Relaxed structures from a DFT study of an O vacancy holding one H in amorphous InGaZnO4

They can include metastable forms and reference structures, such as a clean host or a free molecule. Learned potentials proposed many of the starting structures, and made any amorphous part.

A periodic cell (Ga24HIn24O95Zn24, charge -1), relaxed in HSE06:
168
Lattice="12.9211 0 0 0 12.9211 0 0 0 12.9211" pbc="T T T"
O 11.395 3.364 0.027
O 3.521 12.214 0.016
Ga 8.914 6.881 0.133
O 10.749 6.902 0.055
O 8.296 3.655 0.235
O 9.08 11.496 0.307
In 3.74 4.708 0.41
Zn 11.858 5.244 0.373
O 3.052 6.759 0.424
Ga 9.959 0.107 0.685
O 6.059 7.883 0.671
Ga 4.233 8.183 0.818
O 1.195 11.278 0.949
O 5.809 4.894 0.981
O 0.352 6.317 1.013
O 11.498 9.738 1.004
O 6.449 1.573 1.15
O 3.488 2.432 1.272
In 7.402 9.72 1.314
O 0.574 2.573 1.439
O 9.604 1.724 1.488
In 12.142 7.905 1.63
Ga 12.464 11.115 1.629
Ga 7.9 2.555 1.692
O 3.63 9.63 1.736
O 11.456 12.686 1.705
O 8.208 6.416 1.813
Ga 6.296 6.379 2.033
In 2.971 11.545 2.008
In 11.534 2.674 2.065
Ga 2.063 3.163 2.28
Zn 4.891 1.526 2.386
O 11.163 4.678 2.432
O 2.871 4.855 2.363
Zn 1.699 6.5 2.352
O 4.612 7.239 2.629
O 0.946 8.484 2.721
O 6.097 10.002 2.885
Zn 9.556 5.686 2.985
O 8.748 9.789 2.99
O 3.704 0.128 3.126
O 10.849 7.347 3.217
O 8.123 3.094 3.415
O 12.495 10.961 3.476
O 4.896 2.89 3.732
In 4.158 9.117 3.698
O 6.244 5.676 3.879
Zn 4.094 5.826 3.93
In 11.285 12.648 3.911
O 11.512 1.839 3.975
O 1.855 2.766 4.045
Zn 12.098 5.45 3.954
Ga 9.767 8.602 3.97
O 2.492 10.637 4.03
O 9.138 0.19 4.065
Ga 0.834 9.727 4.058
O 0.955 6.058 4.157
Ga 7.189 9.608 4.301
Zn 9.519 2.119 4.416
H 9.704 5.428 4.625
O 8.072 7.958 4.625
In 6.587 3.527 4.794
Ga 3.473 2.999 4.909
In 2.87 12.703 5.008
O 3.295 7.605 5.076
O 0.844 0.254 5.159
Ga 7.186 6.53 5.247
Ga 7.83 12.602 5.212
O 5.449 9.409 5.324
In 0.236 2.441 5.377
Ga 1.517 7.193 5.44
O 10.549 9.356 5.438
O 6.045 12.834 5.353
O 11.951 4.295 5.539
O 3.955 4.683 5.524
O 7.832 10.746 5.633
O 0.517 8.757 5.658
O 11.235 12.298 5.926
O 3.534 1.548 6.038
O 7.767 4.927 5.957
O 9.542 2.705 6.251
In 9.989 4.74 6.548
In 9.783 10.989 6.518
Zn 4.593 8.028 6.612
In 5.524 11.171 6.606
O 3.483 11.619 6.662
Ga 12.849 12.671 6.707
In 5.712 1.608 6.803
O 1.608 3.552 6.802
O 6.374 7.073 6.847
O 8.622 12.787 6.94
In 11.707 8.454 6.975
Zn 0.076 4.833 7.113
O 1.235 6.387 7.119
O 10.374 6.818 7.137
O 12.821 1.498 7.267
In 3.11 5.065 7.361
Ga 9.099 1.534 7.545
Zn 6.793 5.223 7.639
O 0.431 11.245 7.693
Zn 2.254 10.789 7.805
Zn 2.428 2.108 7.855
O 3.662 6.982 8.007
O 5.419 9.636 8.023
O 10.699 10.073 8.104
O 5.822 12.659 8.129
O 11.482 4.346 8.26
Zn 6.755 8.321 8.338
O 4.442 2.029 8.457
O 8.547 5.131 8.482
O 7.627 1.968 8.593
Zn 11.979 2.414 8.688
O 5.294 4.889 8.667
Ga 9.4 6.763 8.74
Zn 1.735 7.686 8.669
O 10.312 1.421 8.9
O 12.757 8.364 8.892
O 2.714 9.343 8.916
O 2.136 0.602 9.105
O 8.449 8.308 9.107
O 2.809 4.068 9.202
Zn 7.309 0.124 9.304
In 4.202 0.187 9.453
In 12.432 10.419 9.459
Ga 4.386 9.584 9.601
Zn 9.451 9.874 9.608
Zn 8.184 3.536 9.659
In 4.421 6.399 9.895
In 4.745 3.37 10.021
O 8.921 11.817 9.997
O 11.97 12.482 10.017
Ga 11.302 4.7 10.126
O 10.51 6.449 10.103
Ga 10.285 0.192 10.23
O 5.539 8.152 10.189
Ga 0.836 0.052 10.289
O 12.725 3.173 10.332
O 2.319 6.61 10.418
O 4.255 11.242 10.356
O 1.196 11.175 10.491
In 1.419 4.599 10.58
O 9.816 3.717 10.674
O 10.936 9.582 10.873
O 6.712 3.281 11.046
In 11.907 7.652 11.034
O 6.583 0.013 11.164
O 4.381 1.593 11.191
O 12.623 5.62 11.188
O 4.786 5.036 11.46
Zn 7.88 11.635 11.731
O 7.669 6.254 11.825
Zn 6.758 8.187 11.751
O 1.003 0.903 11.888
O 9.956 0.986 11.901
Ga 2.095 7.553 11.99
O 0.627 8.599 11.978
O 3.429 8.943 12.01
Zn 6.233 1.635 12.126
In 2.076 10.505 12.15
Zn 5.143 11.609 12.054
O 2.196 3.646 12.231
Zn 0.205 2.624 12.303
Ga 9.753 2.87 12.274
Ga 6.785 4.709 12.295
O 6.54 10.361 12.406
In 2.863 1.374 12.56
Zn 10.133 9.877 12.633
O 8.573 8.694 12.759

A periodic cell (Ga24HIn24O95Zn24, charge +1), relaxed in r2SCAN:
168
Lattice="12.9211 0 0 0 12.9211 0 0 0 12.9211" pbc="T T T"
Zn 11.953 5.262 0.078
O 3.598 12.312 0.074
O 8.337 3.723 0.301
O 9.066 11.502 0.271
In 3.734 4.678 0.481
O 2.879 6.747 0.506
Ga 9.962 0.111 0.635
O 5.983 7.849 0.646
Ga 4.161 8.147 0.83
O 1.246 11.22 0.835
O 11.411 9.75 1.033
O 5.842 4.856 1.132
O 6.442 1.522 1.156
O 3.451 2.462 1.3
In 7.423 9.671 1.319
O 0.505 2.572 1.419
In 12.157 7.884 1.443
O 9.592 1.677 1.513
Ga 12.497 11.113 1.507
O 12.86 5.894 1.615
O 11.481 12.678 1.623
Ga 7.91 2.512 1.66
O 8.199 6.618 1.733
O 3.733 9.639 1.756
In 11.457 2.705 2.048
In 2.936 11.51 2.021
Ga 6.306 6.438 2.052
Zn 4.874 1.441 2.324
Ga 1.976 3.143 2.295
Zn 1.662 6.536 2.274
O 2.786 4.831 2.367
Zn 9.597 5.803 2.65
O 0.956 8.442 2.598
O 4.604 7.149 2.672
O 10.75 4.416 2.972
O 6.165 9.845 2.964
O 8.785 9.8 2.988
O 3.725 0.093 3.123
O 10.867 7.322 3.185
O 8.037 2.988 3.405
O 12.577 10.969 3.372
O 4.828 2.757 3.715
Zn 12.24 5.466 3.714
In 4.249 9.103 3.726
In 11.28 12.59 3.843
O 6.654 5.846 3.917
Zn 3.706 5.886 3.885
Ga 9.929 8.706 3.921
Ga 0.887 9.711 3.927
O 9.133 0.166 4.033
O 11.525 1.775 3.952
O 2.548 10.592 4.015
O 1.803 2.745 4.068
O 1.097 6.048 4.201
Zn 9.526 2.115 4.339
In 6.415 3.833 4.334
Ga 7.291 9.533 4.375
Ga 3.437 2.964 4.897
O 8.377 8.068 4.877
In 2.927 12.661 5.014
O 3.33 7.587 5.067
O 0.902 0.199 5.157
Ga 7.809 12.688 5.19
In 0.15 2.416 5.346
Ga 7.847 6.372 5.309
O 3.9 4.69 5.401
O 5.53 9.308 5.43
O 10.684 9.537 5.392
O 6.05 0.094 5.463
O 11.992 4.369 5.474
Ga 1.547 7.238 5.469
O 0.629 8.834 5.587
O 7.768 10.828 5.64
O 11.233 12.373 5.902
O 3.536 1.549 6.071
O 9.53 2.688 6.176
O 6.422 3.396 6.328
In 9.98 4.715 6.36
H 9.851 7.614 6.447
Zn 4.819 7.724 6.417
In 9.739 11.102 6.513
In 5.61 11.139 6.663
O 3.545 11.576 6.668
Ga 12.875 12.603 6.665
O 6.63 6.82 6.758
O 1.587 3.568 6.913
In 5.647 1.571 6.987
In 11.955 8.873 6.977
O 8.56 12.865 6.952
Zn 0.064 4.904 7.061
O 10.441 7.206 7.108
O 1.277 6.459 7.175
O 0.018 1.443 7.274
In 3.039 5.071 7.262
Zn 6.676 4.949 7.433
Ga 9.019 1.634 7.543
O 0.37 11.065 7.594
Zn 2.321 1.937 7.737
Zn 2.244 10.723 7.721
O 3.97 6.824 7.91
O 11.465 4.358 8.148
O 10.653 10.197 8.123
O 8.605 5.105 8.153
O 5.735 9.782 8.229
O 5.755 12.656 8.22
Zn 6.675 8.126 8.307
O 4.306 2.069 8.52
O 7.505 1.99 8.577
Zn 11.974 2.406 8.59
Ga 9.307 6.738 8.666
Zn 1.762 7.714 8.723
O 2.838 9.295 8.799
O 10.278 1.489 8.855
O 12.798 8.445 8.951
O 2.1 0.499 9.07
O 8.397 8.267 9.078
O 5.961 4.875 9.173
Zn 7.323 0.108 9.294
O 3.118 4.424 9.279
In 4.155 0.167 9.533
In 12.342 10.494 9.529
Zn 7.959 3.737 9.609
Ga 4.473 9.579 9.579
Zn 9.355 9.855 9.564
In 4.457 6.258 9.905
O 10.506 6.409 9.941
Ga 11.263 4.652 10.013
O 8.903 11.838 9.962
O 11.935 12.557 9.959
In 4.852 3.332 10.092
Ga 10.235 0.258 10.19
O 12.735 3.172 10.239
O 5.484 8.085 10.203
Ga 0.793 0.068 10.293
O 2.289 6.691 10.408
In 1.454 4.602 10.494
O 1.125 11.163 10.528
O 4.12 11.18 10.497
O 9.707 3.778 10.575
O 10.866 9.577 10.842
In 11.83 7.641 10.916
O 12.6 5.582 11.123
O 6.555 12.881 11.141
O 4.368 1.562 11.222
O 6.756 3.178 11.198
O 4.797 4.987 11.615
Zn 6.694 8.171 11.732
Zn 7.88 11.575 11.69
O 7.615 6.21 11.777
O 0.964 0.918 11.887
O 9.918 1.043 11.864
Ga 2.02 7.59 11.996
In 2.395 10.75 12.024
O 3.337 8.914 12.053
Zn 5.215 11.679 12.117
Zn 6.241 1.551 12.161
Ga 9.685 2.938 12.184
O 2.125 3.653 12.206
Zn 0.154 2.65 12.276
O 0.354 8.193 12.325
Ga 6.744 4.685 12.371
O 6.521 10.348 12.434
In 2.813 1.448 12.567
Zn 10.105 9.897 12.608
O 8.54 8.702 12.65
O 11.334 3.412 12.918
Ga 8.885 6.891 12.917
O 10.722 6.852 12.884

A periodic cell (Ga24HIn24O95Zn24, charge +1), relaxed in HSE06:
168
Lattice="12.9211 0 0 0 12.9211 0 0 0 12.9211" pbc="T T T"
O 11.343 3.419 0.002
Ga 8.873 6.901 0.002
Zn 11.94 5.28 0.071
O 3.596 12.311 0.076
O 9.113 11.518 0.248
O 8.326 3.691 0.28
In 3.724 4.692 0.474
O 2.883 6.755 0.509
Ga 10 0.119 0.62
O 5.972 7.854 0.656
Ga 4.154 8.149 0.847
O 1.262 11.222 0.851
O 11.437 9.749 1.02
O 5.826 4.865 1.105
O 6.441 1.525 1.151
O 3.44 2.455 1.298
In 7.398 9.651 1.329
O 0.501 2.585 1.433
In 12.148 7.887 1.447
O 9.613 1.676 1.504
Ga 12.512 11.108 1.514
Ga 7.922 2.49 1.649
O 12.842 5.909 1.614
O 11.499 12.672 1.622
O 8.185 6.596 1.726
O 3.731 9.631 1.783
In 2.948 11.501 2.028
In 11.462 2.718 2.05
Ga 6.299 6.421 2.057
Zn 4.871 1.453 2.331
Ga 1.98 3.144 2.297
Zn 1.643 6.535 2.271
O 2.782 4.832 2.355
O 0.933 8.444 2.606
Zn 9.594 5.81 2.66
O 4.617 7.142 2.689
O 10.749 4.415 2.96
O 6.157 9.84 2.971
O 8.768 9.786 2.981
O 3.74 0.074 3.127
O 10.847 7.329 3.177
O 8.042 2.961 3.393
O 12.574 10.973 3.374
O 4.83 2.779 3.72
Zn 12.231 5.466 3.718
In 4.247 9.102 3.739
In 11.282 12.597 3.823
O 11.538 1.77 3.942
O 6.672 5.8 3.917
Zn 3.704 5.877 3.891
Ga 9.905 8.698 3.922
Ga 0.882 9.715 3.93
O 9.144 0.155 4.039
O 2.542 10.59 4.013
O 1.813 2.752 4.071
O 1.089 6.055 4.199
Zn 9.538 2.103 4.339
In 6.445 3.797 4.343
Ga 7.28 9.534 4.378
Ga 3.442 2.974 4.907
O 8.35 8.055 4.857
In 2.933 12.671 5.006
O 3.318 7.595 5.062
O 0.926 0.213 5.167
Ga 7.829 12.672 5.201
In 0.159 2.414 5.338
Ga 7.826 6.372 5.321
O 3.873 4.697 5.423
O 5.521 9.322 5.433
O 10.664 9.494 5.404
O 6.08 0.091 5.493
O 11.976 4.35 5.469
Ga 1.538 7.242 5.463
O 0.614 8.833 5.588
O 7.784 10.818 5.637
O 11.257 12.328 5.865
O 3.554 1.552 6.068
O 9.51 2.677 6.177
O 6.407 3.388 6.331
In 9.963 4.694 6.363
H 9.863 7.597 6.448
Zn 4.8 7.724 6.42
In 9.761 11.085 6.495
O 3.555 11.575 6.636
In 5.606 11.146 6.665
Ga 12.877 12.61 6.653
O 6.611 6.822 6.76
O 1.583 3.562 6.913
O 8.599 12.839 6.946
In 5.648 1.567 6.996
Zn 0.054 4.894 7.044
In 11.947 8.852 6.981
O 10.444 7.198 7.115
O 12.905 1.448 7.247
O 1.262 6.458 7.161
In 3.013 5.077 7.272
Zn 6.666 4.946 7.444
Ga 9.036 1.606 7.542
O 0.385 11.099 7.607
Zn 2.343 1.945 7.74
Zn 2.253 10.732 7.697
O 3.925 6.834 7.916
O 11.455 4.361 8.142
O 10.671 10.2 8.11
O 8.592 5.1 8.168
O 5.731 9.784 8.218
O 5.742 12.658 8.229
Zn 6.69 8.14 8.311
O 4.319 2.071 8.527
O 7.525 1.969 8.57
Zn 11.972 2.413 8.585
Ga 9.312 6.726 8.669
Zn 1.777 7.719 8.716
O 2.841 9.314 8.791
O 10.284 1.478 8.859
O 12.804 8.456 8.94
O 2.109 0.507 9.08
O 8.414 8.263 9.067
O 5.896 4.896 9.153
Zn 7.316 0.098 9.305
O 3.082 4.419 9.276
In 4.156 0.183 9.544
In 12.358 10.495 9.519
Zn 7.991 3.699 9.608
Ga 4.473 9.594 9.565
Zn 9.38 9.854 9.555
In 4.439 6.273 9.9
O 10.523 6.411 9.932
Ga 11.275 4.653 10.007
O 8.906 11.84 9.972
O 11.945 12.549 9.965
In 4.831 3.354 10.087
Ga 10.246 0.248 10.191
O 12.743 3.19 10.23
O 5.465 8.097 10.206
Ga 0.801 0.064 10.295
O 2.291 6.7 10.417
In 1.453 4.61 10.511
O 4.124 11.191 10.491
O 9.727 3.778 10.58
O 1.119 11.165 10.552
O 10.883 9.573 10.833
In 11.832 7.642 10.911
O 12.601 5.586 11.118
O 4.361 1.579 11.219
O 6.738 3.204 11.172
O 6.557 12.894 11.155
O 4.771 4.994 11.605
Zn 6.676 8.166 11.743
Zn 7.884 11.599 11.717
O 7.606 6.218 11.785
O 0.987 0.931 11.876
O 9.947 1.051 11.858
Ga 2.021 7.598 12.003
In 2.395 10.765 12.033
O 3.315 8.934 12.084
Zn 5.218 11.681 12.112
Zn 6.24 1.578 12.152
Ga 9.705 2.939 12.186
O 2.122 3.664 12.214
Zn 0.165 2.654 12.282
O 0.345 8.166 12.321
Ga 6.734 4.692 12.358
O 6.529 10.368 12.465
In 2.823 1.449 12.568
Zn 10.113 9.889 12.61
O 8.531 8.709 12.67
O 10.706 6.861 12.882

A periodic cell (Ga24HIn24O95Zn24, charge +1), relaxed in r2SCAN:
168
Lattice="12.9211 0 0 0 12.9211 0 0 0 12.9211" pbc="T T T"
Ga 8.892 6.874 0.003
O 3.606 12.251 0.025
Zn 11.971 5.254 0.094
O 9.056 11.505 0.242
O 8.336 3.711 0.304
In 3.74 4.648 0.481
O 2.889 6.722 0.49
Ga 9.966 0.107 0.615
O 5.981 7.837 0.661
Ga 4.162 8.122 0.82
O 1.249 11.221 0.829
O 11.425 9.751 1.006
O 5.833 4.846 1.134
O 6.452 1.499 1.157
O 3.438 2.421 1.298
In 7.422 9.689 1.28
O 0.49 2.585 1.404
O 9.598 1.664 1.505
In 12.149 7.888 1.469
Ga 12.496 11.119 1.493
O 12.875 5.896 1.639
O 11.484 12.682 1.606
Ga 7.921 2.488 1.657
O 8.197 6.586 1.733
O 3.669 9.6 1.73
In 11.441 2.713 2.038
In 2.948 11.503 2.006
Ga 6.304 6.421 2.074
Zn 4.883 1.432 2.32
Ga 1.969 3.132 2.286
Zn 1.689 6.546 2.262
O 2.786 4.817 2.359
O 0.948 8.438 2.617
Zn 9.607 5.817 2.679
O 4.582 7.14 2.687
O 6.126 9.924 2.889
O 8.772 9.86 2.933
O 10.774 4.429 2.981
O 3.743 0.076 3.116
O 10.85 7.351 3.177
O 8.065 2.971 3.401
O 12.589 10.989 3.355
O 4.851 2.767 3.695
Zn 12.306 5.461 3.694
In 4.235 9.103 3.7
In 11.31 12.61 3.839
O 6.646 5.833 3.93
Zn 3.672 5.907 3.926
Ga 9.872 8.722 3.894
Ga 0.871 9.722 3.935
O 9.166 0.196 4.031
O 11.55 1.798 3.954
O 2.542 10.594 4.008
O 1.814 2.753 4.067
O 1.171 6.071 4.22
In 6.458 3.818 4.324
Ga 7.263 9.603 4.298
Zn 9.568 2.139 4.366
O 8.282 8.096 4.734
Ga 3.466 2.953 4.874
In 2.931 12.661 5.006
O 0.913 0.211 5.141
O 3.344 7.658 5.142
Ga 7.831 12.733 5.178
Ga 7.897 6.407 5.279
O 10.655 9.597 5.307
In 0.168 2.442 5.367
O 3.853 4.688 5.42
O 5.54 9.359 5.352
O 6.074 0.157 5.455
O 12.031 4.405 5.458
Ga 1.558 7.296 5.483
O 0.587 8.857 5.604
O 7.756 10.868 5.608
O 11.259 12.4 5.898
O 3.523 1.556 6.074
O 9.514 2.795 6.175
In 10.028 4.858 6.207
O 6.29 3.476 6.334
Zn 4.791 7.964 6.544
In 9.756 11.126 6.474
In 5.647 11.152 6.623
O 3.577 11.566 6.651
Ga 12.904 12.605 6.659
O 6.793 6.755 6.802
In 11.785 8.692 6.869
O 8.596 12.907 6.928
In 5.676 1.586 7
O 1.479 3.56 6.961
Zn 12.885 5.007 7.101
O 10.716 6.918 7.051
In 2.892 5.042 7.249
Zn 5.815 5.096 7.247
O 1.288 6.495 7.197
O 0.041 1.433 7.284
Ga 9.052 1.688 7.524
Zn 2.273 10.617 7.623
O 0.453 11.122 7.617
Zn 2.296 1.914 7.73
H 7.886 5.6 7.76
O 4.293 6.511 7.77
O 5.608 9.563 8.029
O 10.683 10.171 8.051
O 11.457 4.335 8.2
O 8.691 5.248 8.184
O 5.788 12.599 8.21
Zn 6.802 8.075 8.33
O 4.324 2.036 8.522
O 7.501 1.999 8.528
Ga 9.629 6.882 8.544
Zn 11.998 2.42 8.588
O 2.897 9.11 8.608
O 10.299 1.49 8.836
Zn 1.59 7.725 8.801
O 8.55 8.316 8.954
O 12.71 8.418 8.963
O 2.117 0.529 9.114
O 6.044 4.787 9.142
Zn 7.351 0.134 9.27
O 3.121 4.408 9.273
In 12.358 10.48 9.444
In 4.162 0.124 9.504
Ga 4.462 9.494 9.513
Zn 9.404 9.917 9.542
Zn 7.858 3.797 9.56
In 4.475 6.206 9.898
O 8.918 11.856 9.932
Ga 11.237 4.653 10.044
O 11.947 12.529 9.955
In 4.85 3.292 10.106
O 10.466 6.411 10.051
Ga 10.261 0.267 10.173
O 5.524 8.035 10.154
Ga 0.804 0.024 10.294
O 12.726 3.145 10.28
O 2.308 6.676 10.37
O 4.128 11.097 10.402
O 9.646 3.776 10.533
In 1.448 4.559 10.497
O 1.151 11.111 10.492
O 10.885 9.607 10.832
In 11.819 7.655 10.965
O 12.619 5.577 11.134
O 6.545 12.854 11.105
O 4.367 1.513 11.216
O 6.737 3.146 11.222
O 4.8 4.969 11.602
Zn 6.691 8.142 11.742
Zn 7.884 11.567 11.652
O 9.922 1.046 11.845
O 7.601 6.199 11.795
O 0.952 0.87 11.9
Ga 2.034 7.553 11.977
O 3.357 8.878 12.007
In 2.37 10.694 12.029
Zn 5.204 11.611 12.04
Ga 9.663 2.942 12.146
Zn 6.232 1.505 12.164
O 2.156 3.62 12.195
Zn 0.128 2.605 12.272
O 0.386 8.189 12.332
Ga 6.754 4.659 12.388
O 6.531 10.299 12.353
In 2.807 1.415 12.552
O 8.554 8.684 12.649
Zn 10.105 9.899 12.593
O 11.309 3.418 12.9
O 10.735 6.847 12.916

A periodic cell (Ga24HIn24O95Zn24, charge +1), relaxed in HSE06:
168
Lattice="12.9211 0 0 0 12.9211 0 0 0 12.9211" pbc="T T T"
Ga 8.875 6.881 0.031
O 3.576 12.239 0.03
Zn 11.947 5.269 0.081
O 9.108 11.527 0.205
O 8.329 3.678 0.29
In 3.731 4.657 0.465
O 2.893 6.729 0.48
Ga 9.998 0.119 0.595
O 5.958 7.843 0.714
Ga 4.137 8.135 0.86
O 1.241 11.232 0.877
O 11.436 9.75 0.98
O 5.81 4.848 1.115
O 6.453 1.489 1.154
O 3.426 2.394 1.289
In 7.351 9.642 1.327
O 0.486 2.577 1.393
O 9.612 1.655 1.508
In 12.117 7.891 1.478
Ga 12.48 11.114 1.512
Ga 7.931 2.462 1.649
O 12.849 5.913 1.628
O 11.492 12.684 1.609
O 8.184 6.551 1.743
O 3.659 9.58 1.818
In 11.448 2.703 2.023
In 2.952 11.478 2.033
Ga 6.285 6.393 2.092
Zn 1.668 6.553 2.218
Zn 4.877 1.427 2.323
Ga 1.97 3.116 2.27
O 2.759 4.805 2.319
O 0.906 8.437 2.627
Zn 9.605 5.816 2.728
O 4.564 7.113 2.734
O 8.708 9.853 2.946
O 10.791 4.414 2.954
O 6.085 9.87 2.97
O 3.766 0.04 3.126
O 10.805 7.385 3.158
O 8.053 2.933 3.397
O 12.549 10.981 3.367
O 4.835 2.776 3.687
Zn 12.334 5.407 3.666
In 4.221 9.073 3.77
In 11.3 12.619 3.83
O 11.561 1.79 3.94
O 6.683 5.777 3.911
Zn 3.607 5.89 3.931
Ga 9.829 8.736 3.895
Ga 0.846 9.725 3.938
O 9.174 0.18 4.048
O 2.506 10.598 4.035
O 1.819 2.752 4.055
O 1.188 6.051 4.189
In 6.457 3.781 4.321
Zn 9.574 2.133 4.362
Ga 7.228 9.583 4.357
O 8.259 8.089 4.761
Ga 3.461 2.956 4.879
In 2.945 12.663 5.006
O 0.944 0.223 5.155
Ga 7.975 6.346 5.207
O 3.247 7.708 5.169
Ga 7.841 12.722 5.19
In 0.185 2.423 5.35
O 10.604 9.589 5.321
O 12.068 4.376 5.448
O 3.832 4.689 5.421
O 6.101 0.172 5.486
Ga 1.48 7.283 5.46
O 5.464 9.36 5.473
O 0.509 8.834 5.588
O 7.743 10.86 5.634
O 11.289 12.376 5.878
O 3.542 1.556 6.067
O 9.534 2.777 6.178
In 10.079 4.826 6.209
O 6.269 3.473 6.322
In 9.775 11.139 6.47
In 5.658 11.192 6.647
O 3.597 11.581 6.647
Ga 12.916 12.62 6.654
O 7.014 6.607 6.796
Zn 4.339 8.228 6.759
In 11.743 8.68 6.869
O 8.628 12.892 6.923
In 5.68 1.605 7.016
O 1.527 3.562 6.957
O 10.725 6.903 7.048
Zn 0.012 4.962 7.094
Zn 5.848 5.119 7.244
O 1.309 6.49 7.184
O 0.034 1.449 7.265
In 2.921 5.062 7.254
Ga 9.073 1.672 7.527
O 0.474 11.167 7.649
Zn 2.325 1.918 7.726
H 7.964 5.598 7.683
Zn 2.283 10.684 7.65
O 4.353 6.519 7.756
Zn 6.944 8.18 7.885
O 10.698 10.183 8.042
O 5.778 9.657 8.12
O 11.488 4.333 8.192
O 8.734 5.207 8.159
O 5.779 12.638 8.221
O 3.088 9.057 8.364
O 7.525 1.987 8.52
O 4.324 2.055 8.532
Ga 9.621 6.853 8.531
Zn 12.003 2.42 8.594
O 10.317 1.463 8.837
Zn 1.635 7.765 8.771
O 8.557 8.315 8.857
O 12.759 8.45 8.949
O 2.132 0.507 9.094
O 6.035 4.776 9.141
Zn 7.35 0.131 9.287
O 3.118 4.45 9.277
In 12.345 10.479 9.444
In 4.171 0.146 9.517
Zn 7.86 3.804 9.539
Ga 4.555 9.514 9.517
Zn 9.398 9.9 9.521
In 4.514 6.222 9.888
O 8.912 11.853 9.949
Ga 11.253 4.662 10.029
O 10.496 6.423 10.026
O 11.954 12.51 9.983
In 4.838 3.311 10.112
Ga 10.264 0.249 10.18
Ga 0.82 0.005 10.27
O 12.756 3.164 10.27
O 5.394 8.06 10.3
O 2.323 6.736 10.354
O 4.114 11.096 10.366
O 9.664 3.788 10.525
In 1.461 4.588 10.507
O 1.169 11.088 10.467
O 10.872 9.586 10.816
In 11.826 7.658 10.957
O 12.626 5.582 11.124
O 6.52 12.848 11.111
O 4.352 1.522 11.211
O 6.723 3.152 11.216
O 4.784 4.967 11.591
Zn 7.862 11.585 11.696
O 9.943 1.063 11.836
O 7.59 6.199 11.823
Zn 6.664 8.114 11.772
O 0.976 0.864 11.866
Ga 2.038 7.578 11.975
Zn 5.17 11.594 12.032
Ga 9.675 2.954 12.132
O 3.298 8.938 12.106
In 2.308 10.724 12.068
Zn 6.227 1.513 12.159
O 2.161 3.63 12.188
Zn 0.137 2.602 12.251
O 0.376 8.172 12.322
Ga 6.751 4.651 12.388
O 6.514 10.335 12.44
In 2.807 1.408 12.548
Zn 10.084 9.883 12.593
O 8.516 8.685 12.685
O 11.316 3.42 12.892
O 10.715 6.858 12.905
